Relaxed surfaces of TePb5Bi6Zr28C20In8Ti8Sn (Cm)

Miller indices refer to the conventional cell with roughly a = 11.6 Å, b = 6.7 Å, c = 38.1 Å, beta = 85.2°. A slab's termination, or an adsorbate's site, needn't be the most stable one. Unless it was free, the lattice is the bulk crystal's, which may come from another functional.

A (001) slab with H added as an adsorbate (Bi6C20HIn8Pb5SnTeTi8Zr28), relaxed in RPBE with the first 40 atoms held:
78
Lattice="6.7322 0 0 3.3661 5.831 0 0 0 50.5125" pbc="T T F"
Pb 6.732 0.867 6.286
Bi 3.366 0.868 6.555
Bi 5.047 3.781 6.555
Bi 8.417 3.781 6.555
Zr 1.672 1.832 9.154
Zr 5.061 1.832 9.154
Zr 3.366 4.767 9.154
Zr 6.732 4.754 9.159
C 3.366 2.811 10.385
C 6.732 2.812 10.405
C 5.051 5.724 10.405
C 8.413 5.724 10.405
Zr 3.366 0.87 11.651
Zr 6.732 0.867 11.657
Zr 5.047 3.78 11.652
Zr 8.418 3.78 11.652
In 1.683 1.837 14.223
In 5.05 1.837 14.223
In 3.366 4.752 14.223
In 6.732 4.753 14.218
Ti 3.366 0.865 16.641
Ti 6.732 0.865 16.642
Ti 5.049 3.781 16.641
Ti 8.415 3.781 16.641
C 3.366 2.809 17.7
C 6.732 2.809 17.701
C 5.049 5.724 17.701
C 8.415 5.724 17.701
Ti 1.683 1.837 18.767
Ti 5.049 1.837 18.767
Ti 3.366 4.752 18.767
Ti 6.732 4.753 18.767
In 3.366 0.865 21.176
In 6.732 0.865 21.175
In 5.049 3.781 21.176
In 8.415 3.781 21.176
Zr 1.683 1.836 23.753
Zr 5.049 1.836 23.753
Zr 3.366 4.752 23.753
Zr 6.732 4.752 23.754
C 3.366 2.808 24.998
C 6.732 2.808 24.999
C 5.049 5.724 24.998
C 8.415 5.724 24.998
Zr 3.366 0.865 26.241
Zr 6.732 0.865 26.241
Zr 5.049 3.78 26.241
Zr 8.415 3.78 26.241
Pb 1.681 1.837 28.825
Pb 5.048 1.837 28.825
Pb 3.366 4.751 28.824
Pb 6.732 4.753 28.825
Zr 3.365 0.865 31.391
Zr 6.732 0.865 31.394
Zr 5.048 3.781 31.393
Zr 8.415 3.781 31.394
C 3.366 2.81 32.563
C 6.732 2.808 32.563
C 5.048 5.725 32.563
C 8.415 5.724 32.563
Zr 1.683 1.837 33.971
Zr 5.048 1.837 33.971
Zr 3.366 4.752 33.976
Zr 6.732 4.753 33.969
C 3.366 0.866 35.378
C 6.732 0.864 35.389
C 5.046 3.781 35.388
C 8.417 3.781 35.389
Zr 3.366 2.796 36.565
Zr 6.731 2.811 36.551
Zr 5.061 5.73 36.564
Zr 8.403 5.73 36.563
Sn 3.369 4.729 39.004
Bi 1.67 1.832 39.157
Bi 5.058 1.823 39.157
Bi 6.731 4.753 39.16
Te 3.373 4.966 41.835
H 3.359 3.299 42.052
